Relaxed structures from a DFT study of the reaction O-AlMe(OiPr)* + H2O + H2O → O-Al(OH)(OiPr)* + CH4 + H2O (co-reactant's ligand exchange; following O-H* + AlMe2(OiPr) → O-AlMe(OiPr)* + CH4; the grafted Al is bonded to one O and one OH of the surface) on α-cristobalite SiO2(101) with 4.9 single silanols per nm²

They can include metastable forms and reference structures, such as a clean host or a free molecule. Learned potentials proposed many of the starting structures, and made any amorphous part.

A slab (AlC3H23O66Si32), relaxed in r2SCAN+rVV10 with the first 40 atoms held:
125
Lattice="12.8567 0 0 -2.0524 12.6918 0 0 0 27.5" pbc="T T F"
H 7.08 2.814 6
H 3.353 5.987 6
H -0.375 9.16 6
H 8.755 12.333 6
H 1.73 0.184 6.474
H 10.859 3.357 6.474
H 7.132 6.53 6.474
H 3.405 9.703 6.474
O 5.86 1.102 7.332
O 2.133 4.275 7.332
O 11.262 7.448 7.332
O 7.535 10.621 7.332
Si 6.589 2.542 7.355
Si 2.862 5.715 7.355
Si -0.866 8.888 7.355
Si 8.264 12.061 7.355
Si 2.254 0.294 7.843
O 9.266 0.518 7.774
Si 11.383 3.467 7.843
O 5.539 3.691 7.774
Si 7.656 6.64 7.843
O 1.812 6.864 7.774
Si 3.929 9.813 7.843
O 10.942 10.037 7.774
O 0 2.816 7.898
O 9.129 5.989 7.898
O 5.402 9.162 7.898
O 1.675 12.335 7.898
Si 5.232 0.017 8.345
O 2.383 1.84 8.29
Si 1.505 3.19 8.345
O 11.512 5.013 8.29
Si 10.634 6.363 8.345
O 7.785 8.186 8.29
Si 6.907 9.536 8.345
O 4.058 11.358 8.29
O 7.806 2.577 8.414
O 4.078 5.75 8.414
O 0.351 8.923 8.414
O 9.48 12.096 8.414
Si 9.107 1.72 8.853
O 10.406 2.677 8.865
Si 5.378 4.892 8.854
O 6.679 5.849 8.862
Si 1.65 8.063 8.85
O 2.952 9.021 8.863
Si 10.783 11.237 8.855
O -0.777 12.198 8.862
O 5.218 0.678 9.816
O 1.517 3.844 9.816
O 10.643 7.001 9.827
O 6.922 10.187 9.823
O 1.46 7.461 10.335
O 8.936 1.14 10.357
O 5.199 4.323 10.355
O 10.615 10.65 10.351
O 5.453 8.542 11.242
Si 4.523 0.477 11.257
O 0.042 2.22 11.253
Si 0.837 3.633 11.258
O 9.163 5.385 11.275
Si 9.968 6.791 11.272
Si 6.255 9.943 11.264
O 1.696 11.754 11.268
O 3.55 1.705 11.614
O -0.178 4.853 11.569
O 8.968 8.019 11.593
O 5.233 11.157 11.606
Si 9.417 1.381 11.888
Si 5.654 4.554 11.894
Si 1.931 7.718 11.864
Si 11.09 10.891 11.885
O 3.398 7.099 12.132
O 10.876 0.779 12.186
O 9.499 2.947 12.244
O 7.119 3.934 12.17
O 5.79 6.126 12.244
O 2.062 9.29 12.167
O -0.309 10.278 12.18
O -1.656 12.468 12.205
O 5.738 0.5 12.345
Si 12.436 1.152 12.389
O 1.987 3.675 12.387
Si 8.664 4.321 12.399
O 11.124 6.814 12.404
Si 4.939 7.49 12.375
O 7.406 9.985 12.398
Si 1.248 10.67 12.409
Si -0.397 5.96 12.734
Si 8.744 9.138 12.746
Si 5.002 12.343 12.661
O 8.347 0.586 12.833
Si 3.304 2.815 12.788
O 4.585 3.809 12.845
O 0.869 6.961 12.826
O 10.008 10.14 12.831
O 5.155 8.175 13.837
O 1.609 11.259 13.841
O -0.147 1.792 13.858
O 8.907 4.959 13.877
O 4.569 11.635 14.126
H 0.775 1.773 14.161
O 2.942 2.145 14.2
H 9.819 4.927 14.196
O -0.736 5.23 14.151
H 6.046 8.11 14.205
O 8.394 8.432 14.17
H -0.263 4.42 14.365
H 8.874 7.635 14.413
H 5.025 10.835 14.43
H 3.614 1.565 14.678
H 7.028 1.891 14.931
Al 2.826 11.687 14.976
H 5.755 3.103 15.129
O 4.692 0.66 15.392
C 6.371 2.373 15.658
O 3.294 10.592 16.195
C 5.491 1.355 16.363
H 6.996 2.906 16.377
H 2.791 9.836 16.484
H 6.126 0.62 16.877
H 3.918 2.726 16.887
C 4.569 2.001 17.381
H 3.946 1.247 17.864
H 5.145 2.522 18.148

A slab (AlC3H23O66Si32), relaxed in r2SCAN+rVV10 with the first 40 atoms held:
125
Lattice="12.8567 0 0 -2.0524 12.6918 0 0 0 27.5" pbc="T T F"
H 7.08 2.814 6
H 3.353 5.987 6
H -0.375 9.16 6
H 8.755 12.333 6
H 1.73 0.184 6.474
H 10.859 3.357 6.474
H 7.132 6.53 6.474
H 3.405 9.703 6.474
O 5.86 1.102 7.332
O 2.133 4.275 7.332
O 11.262 7.448 7.332
O 7.535 10.621 7.332
Si 6.589 2.542 7.355
Si 2.862 5.715 7.355
Si -0.866 8.888 7.355
Si 8.264 12.061 7.355
Si 2.254 0.294 7.843
O 9.266 0.518 7.774
Si 11.383 3.467 7.843
O 5.539 3.691 7.774
Si 7.656 6.64 7.843
O 1.812 6.864 7.774
Si 3.929 9.813 7.843
O 10.942 10.037 7.774
O 0 2.816 7.898
O 9.129 5.989 7.898
O 5.402 9.162 7.898
O 1.675 12.335 7.898
Si 5.232 0.017 8.345
O 2.383 1.84 8.29
Si 1.505 3.19 8.345
O 11.512 5.013 8.29
Si 10.634 6.363 8.345
O 7.785 8.186 8.29
Si 6.907 9.536 8.345
O 4.058 11.358 8.29
O 7.806 2.577 8.414
O 4.078 5.75 8.414
O 0.351 8.923 8.414
O 9.48 12.096 8.414
Si 5.38 4.896 8.845
Si 10.774 11.238 8.846
Si 9.105 1.715 8.856
O 10.407 2.673 8.863
O 6.682 5.847 8.867
Si 1.648 8.068 8.859
O 2.957 9.014 8.863
O -0.774 12.189 8.866
O 5.31 0.672 9.813
O 10.653 6.991 9.832
O 6.918 10.17 9.83
O 1.543 3.776 9.853
O 8.917 1.126 10.348
O 5.181 4.332 10.348
O 10.521 10.658 10.327
O 1.439 7.534 10.371
O 1.885 11.556 11.11
Si 4.656 0.304 11.231
O 0.061 2.114 11.278
Si 0.884 3.5 11.297
O 9.286 5.293 11.285
Si 10.038 6.727 11.3
O 5.545 8.478 11.286
Si 6.324 9.902 11.303
O 3.559 1.462 11.57
O -0.078 4.731 11.67
O 9.008 7.908 11.679
O 5.291 11.075 11.709
Si 11.106 10.816 11.824
Si 9.42 1.301 11.881
Si 5.715 4.51 11.864
Si 1.952 7.702 11.902
O -0.272 10.182 11.876
O 3.43 7.071 12.043
O 10.883 0.653 12.092
O 7.178 3.88 12.055
O 9.556 2.864 12.263
O 5.775 6.046 12.338
Si 1.225 10.632 12.288
O -1.618 12.371 12.25
O 5.774 0.381 12.389
Si 12.423 1.035 12.396
O 2.069 3.435 12.423
Si 8.72 4.24 12.382
O 11.229 6.738 12.392
Si 4.962 7.443 12.39
O 2.062 9.245 12.378
O 7.517 9.917 12.387
Si 3.442 2.643 12.641
O 8.364 0.547 12.846
O 4.68 3.649 12.789
Si -0.323 5.877 12.791
Si 8.831 9.068 12.805
O 10.129 10.03 12.837
Si 5.047 12.228 12.823
O 0.949 6.871 12.863
O 1.27 11.496 13.623
O -0.193 1.687 13.86
O 8.806 4.859 13.876
O 5.191 8.041 13.884
O 3.425 1.835 14.128
H 4.918 8.948 14.071
H 9.674 5.096 14.221
O -0.646 5.175 14.221
H -0.378 4.256 14.332
O 8.67 8.461 14.294
O 4.78 11.534 14.256
H 0.41 1.212 14.475
H 7.841 8.013 14.489
Al 3.215 0.037 14.791
H 3.945 2.295 14.807
H 4.05 11.889 14.806
O 1.642 0.31 15.462
O 2.597 12.655 15.752
H -0.903 12.279 15.853
H 5.391 2.506 16.23
H 7.086 0.623 16.636
H 3.699 2.292 16.814
C 4.965 0.536 17.015
C 4.751 2.045 16.993
C 6.399 0.185 17.365
H 4.486 11.796 17.356
H 4.297 0.105 17.773
H 5.019 2.498 17.949
H 6.659 0.561 18.356
